Relaxed structures: Cmcm YSi(010) on Fm-3m Fe3Al(110)

3 cells of YSi(010) on 2 of Fe3Al(110), with [100] along [1-10]; the film is strained by +0.0% and −4.8% in the plane and +1.2% along its normal. The learned potential PET-MAD placed the film on the substrate, for up to three pairs of terminations. DFT then relaxed up to 6 Å on each side of the interface, with the rest of the substrate held and the rest of the film rigid, and the same atoms of each slab alone.

The strained slab of Cmcm YSi(010) alone (18 Si and 18 Y atoms), relaxed in r2SCAN+rVV10:
36
Lattice="4.0691 0 0 0 11.5092 0 0 0 26.88" pbc="T T F"
Y 1.185 2.748 6.659
Y 1.185 6.584 6.659
Y 1.185 10.421 6.659
Si 3.22 0.83 7.321
Si 3.22 4.666 7.321
Si 3.22 8.502 7.321
Si 3.22 2.748 8.911
Si 3.22 6.584 8.912
Si 3.22 10.421 8.912
Y 1.185 0.829 9.612
Y 1.185 4.666 9.612
Y 1.185 8.502 9.612
Y 3.219 2.746 11.925
Y 3.219 6.582 11.925
Y 3.219 10.419 11.925
Si 1.185 0.826 12.651
Si 1.185 4.662 12.651
Si 1.185 8.499 12.651
Si 1.185 2.745 14.228
Si 1.185 6.582 14.228
Si 1.185 10.418 14.228
Y 3.22 0.828 14.954
Y 3.22 4.664 14.954
Y 3.22 8.5 14.954
Y 1.186 2.745 17.231
Y 1.186 6.582 17.231
Y 1.186 10.418 17.231
Si 3.219 0.827 17.977
Si 3.219 4.663 17.977
Si 3.219 8.5 17.977
Si 3.219 2.746 19.527
Si 3.219 6.582 19.527
Si 3.219 10.418 19.527
Y 1.185 0.83 20.213
Y 1.185 4.667 20.213
Y 1.185 8.503 20.213
